Relaxed structures: I41/amd WB(001) on P6/mmm TaB2(10-12)

2 cells of WB(001) on 1 of TaB2(10-12), with [010] along [1-210]; the film is strained by +0.5% and −1.3% in the plane and +0.5% along its normal. The learned potential PET-MAD placed the film on the substrate, for up to three pairs of terminations. DFT then relaxed up to 6 Å on each side of the interface, with the rest of the substrate held and the rest of the film rigid, and the same atoms of each slab alone.

The interface (28 B, 8 Ta and 12 W atoms), relaxed in r2SCAN+rVV10:
48
Lattice="3.082 0 0 0 6.2812 0 0 0 36" pbc="T T F"
Ta 3.08 0.583 6.559
B 0.001 4.513 6.905
B 1.542 5.202 7.069
Ta 1.542 2.939 7.832
B 1.541 0.521 8.272
B 0 1.305 8.72
Ta 0.001 5.213 9.204
B 0 2.84 9.663
B 1.541 3.607 10.12
Ta 1.542 1.223 10.573
B 1.541 5.125 11.053
B 0 5.874 11.521
Ta 0 3.488 12.008
B 0 1.115 12.453
B 1.541 1.861 12.944
Ta 1.541 5.777 13.344
B 1.541 3.382 13.869
B 0 4.161 14.325
Ta 0 1.753 14.837
B 0 5.672 15.252
B 1.541 0.049 15.903
Ta 1.541 4.053 16.148
B 1.541 1.502 16.803
B 0 2.506 17.078
B 0 4.187 17.998
B 0 1.116 18.25
W 1.541 5.835 18.492
W 1.541 2.696 18.789
W 0 1.027 20.541
W 0 4.332 20.488
B 1.541 2.678 21.189
B 1.541 5.817 21.246
B 1.541 4.251 22.228
B 1.541 1.106 22.27
W 0 2.691 22.95
W 0 5.801 22.981
W 1.54 1.105 24.739
W 1.54 4.246 24.739
B 0 2.676 25.445
B 0 5.816 25.445
B 1.54 2.675 26.527
B 1.54 5.816 26.527
W 0 1.104 27.164
W 0 4.245 27.164
W 1.542 2.675 28.989
W 1.542 5.815 28.989
B 0.001 1.105 29.475
B 0.001 4.245 29.475

The strained slab of I41/amd WB(001) alone (12 B and 12 W atoms), relaxed in r2SCAN+rVV10:
24
Lattice="3.082 0 0 0 6.2812 0 0 0 25.6" pbc="T T F"
B 3.081 1.074 7.184
B 3.081 4.214 7.184
W 1.54 2.644 7.644
W 1.54 5.784 7.644
W 3.081 1.073 9.471
W 3.081 4.214 9.471
B 1.54 2.644 10.138
B 1.54 5.785 10.139
B 1.54 1.073 11.209
B 1.54 4.214 11.209
W 3.081 2.644 11.905
W 3.081 5.784 11.906
W 1.54 1.073 13.686
W 1.54 4.214 13.686
B 3.082 2.644 14.392
B 3.082 5.784 14.392
B 1.539 2.643 15.474
B 1.539 5.784 15.474
W 3.081 1.072 16.11
W 3.081 4.213 16.11
W 1.541 2.643 17.936
W 1.541 5.783 17.936
B 0 1.073 18.422
B 0 4.213 18.422

The interface (28 B, 8 Ta and 12 W atoms), relaxed in r2SCAN+rVV10:
48
Lattice="3.082 0 0 0 6.2812 0 0 0 38.4" pbc="T T F"
B 0.003 4.449 7.468
B 1.543 5.237 7.721
Ta 1.542 2.974 8.297
B 1.542 0.523 8.521
B 0.001 1.267 8.974
Ta 0.001 5.211 9.653
B 0 2.789 10.083
B 1.541 3.577 10.546
Ta 1.542 1.198 10.979
B 1.541 5.116 11.48
B 0 5.878 11.938
Ta 0 3.489 12.392
B 0 1.111 12.867
B 1.541 1.862 13.32
Ta 1.541 5.749 13.8
B 1.541 3.385 14.266
B 0 4.124 14.748
Ta 0 1.755 15.155
B 0 5.662 15.672
B 1.541 0.153 16.141
Ta 1.541 4.027 16.552
B 1.541 1.746 17.067
B 0 2.484 17.703
Ta 0 0.169 17.901
B 0.001 2 19.504
B 0.001 5.193 19.844
W 1.542 3.632 20.065
W 1.542 0.473 20.273
W 0.001 2.11 21.955
W 0.001 5.148 22.057
B 1.542 0.487 22.691
B 1.542 3.617 22.704
B 1.542 2.051 23.707
B 1.542 5.186 23.778
W 0.001 0.502 24.446
W 0.001 3.588 24.47
W 1.541 2.044 26.233
W 1.541 5.185 26.233
B 0.001 0.474 26.938
B 0.001 3.615 26.938
B 1.541 0.474 28.021
B 1.541 3.614 28.021
W 0.001 2.043 28.657
W 0.001 5.184 28.657
W 1.543 0.473 30.483
W 1.543 3.613 30.483
B 0.002 2.044 30.969
B 0.002 5.184 30.969

The slab of P6/mmm TaB2(10-12) alone (16 B and 8 Ta atoms), relaxed in r2SCAN+rVV10:
24
Lattice="3.082 0 0 0 6.2812 0 0 0 24" pbc="T T F"
B 0.003 4.449 6.823
B 1.543 5.237 7.076
Ta 1.542 2.974 7.652
B 1.542 0.523 7.876
B 0.001 1.267 8.329
Ta 0.001 5.211 9.008
B 0 2.789 9.437
B 1.541 3.577 9.9
Ta 1.542 1.198 10.334
B 1.541 5.116 10.835
B 0 5.878 11.293
Ta 0 3.489 11.747
B 0 1.125 12.209
B 1.541 1.861 12.705
Ta 1.541 5.767 13.15
B 1.541 3.384 13.653
B 0 4.145 14.093
Ta 0 1.774 14.54
B 0 5.686 15.013
B 1.541 0.171 15.441
Ta 1.541 4.093 15.919
B 0.001 2.574 16.887
Ta 0 0.266 17.148
B 1.542 2.008 17.109
